Relaxed crystal structures

Fe5Ga10Ge (P2/m), relaxed in r2SCAN:
{"group": "P2/m", "cell": {"a": 6.31, "b": 6.402, "c": 6.14, "beta": 90.08}, "sites": [["Fe", "2m", 0.3569, 0, 0.3326], ["Fe", "2n", 0.8441, 0.5, 0.1536], ["Ge", "1d", 0.5, 0, 0], ["Ga", "1e", 0.5, 0.5, 0], ["Ga", "1f", 0, 0.5, 0.5], ["Fe", "1c", 0, 0, 0.5], ["Ga", "4o", 0.1497, 0.2588, 0.1612], ["Ga", "4o", 0.6707, 0.7671, 0.3543]]}

Fe4GeSe6 (P-4m2), relaxed in r2SCAN:
{"group": "P-4m2", "cell": {"a": 3.848, "c": 17.499}, "sites": [["Ge", "1a", 0, 0, 0], ["Fe", "2e", 0, 0, 0.3323], ["Fe", "2f", 0.5, 0.5, 0.3322], ["Se", "2g", 0, 0.5, 0.0842], ["Se", "2g", 0, 0.5, 0.7517], ["Se", "2g", 0, 0.5, 0.4162]]}

Fe6GeTe4Se4 (C222), relaxed in r2SCAN:
{"group": "C222", "cell": {"a": 5.475, "b": 5.804, "c": 24.384}, "sites": [["Fe", "2a", 0, 0, 0], ["Fe", "2b", 0, 0.5, 0], ["Fe", "4i", 0, 0, 0.2518], ["Fe", "4j", 0, 0.5, 0.2518], ["Ge", "2c", 0.5, 0, 0.5], ["Te", "4k", 0.25, 0.25, 0.4316], ["Te", "4k", 0.25, 0.25, 0.9309], ["Se", "4k", 0.25, 0.25, 0.1942], ["Se", "4k", 0.25, 0.25, 0.6905]]}

Fe8GeTe7 (P4mm), relaxed in r2SCAN:
{"group": "P4mm", "cell": {"a": 7.737, "c": 6.536}, "sites": [["Fe", "4e", 0.2266, 0, 0], ["Fe", "4f", 0.2679, 0.5, -0.0057], ["Ge", "1a", 0, 0, 0.2717], ["Te", "2c", 0.5, 0, 0.2475], ["Te", "1b", 0.5, 0.5, 0.2942], ["Te", "4d", 0.2475, 0.2475, 0.7299]]}

KFe6GeTe2Se6 (Imm2), relaxed in r2SCAN:
{"group": "Imm2", "cell": {"a": 3.986, "b": 3.973, "c": 49.725}, "sites": [["Ge", "2a", 0, 0, 0], ["Te", "2b", 0, 0.5, 0.0365], ["Te", "2b", 0, 0.5, 0.466], ["K", "2b", 0, 0.5, 0.5808], ["Fe", "2a", 0, 0, 0.1499], ["Fe", "2a", 0, 0, 0.6492], ["Fe", "2a", 0, 0, 0.2639], ["Fe", "2a", 0, 0, 0.7638], ["Fe", "2a", 0, 0, 0.3786], ["Fe", "2a", 0, 0, 0.8784], ["Se", "2b", 0, 0.5, 0.1199], ["Se", "2b", 0, 0.5, 0.6776], ["Se", "2b", 0, 0.5, 0.2356], ["Se", "2b", 0, 0.5, 0.7922], ["Se", "2b", 0, 0.5, 0.3502], ["Se", "2b", 0, 0.5, 0.9069]]}

Fe3GaGeTe3 (R3m), relaxed in r2SCAN:
{"group": "R3m", "cell": {"a": 4.059, "c": 77.692}, "sites": [["Fe", "3a", 0, 0, 0.0951], ["Fe", "3a", 0, 0, 0.1263], ["Fe", "3a", 0, 0, 0.444], ["Fe", "3a", 0, 0, 0.2049], ["Fe", "3a", 0, 0, 0.2361], ["Fe", "3a", 0, 0, 0.8872], ["Ga", "3a", 0, 0, 0.0148], ["Ga", "3a", 0, 0, 0.9835], ["Ge", "3a", 0, 0, 0.7775], ["Ge", "3a", 0, 0, 0.5538], ["Te", "3a", 0, 0, 0.6978], ["Te", "3a", 0, 0, 0.6338], ["Te", "3a", 0, 0, 0.4105], ["Te", "3a", 0, 0, 0.4777], ["Te", "3a", 0, 0, 0.8536], ["Te", "3a", 0, 0, 0.9207]]}

Fe6GeTe6S2 (C222), relaxed in r2SCAN:
{"group": "C222", "cell": {"a": 5.481, "b": 5.817, "c": 24.506}, "sites": [["Fe", "2a", 0, 0, 0], ["Fe", "2b", 0, 0.5, 0], ["Fe", "4i", 0, 0, 0.2379], ["Fe", "4j", 0, 0.5, 0.2378], ["Ge", "2c", 0.5, 0, 0.5], ["Te", "4k", 0.25, 0.25, 0.4318], ["Te", "4k", 0.25, 0.25, 0.6931], ["S", "4k", 0.25, 0.25, 0.1906], ["Te", "4k", 0.25, 0.25, 0.9314]]}
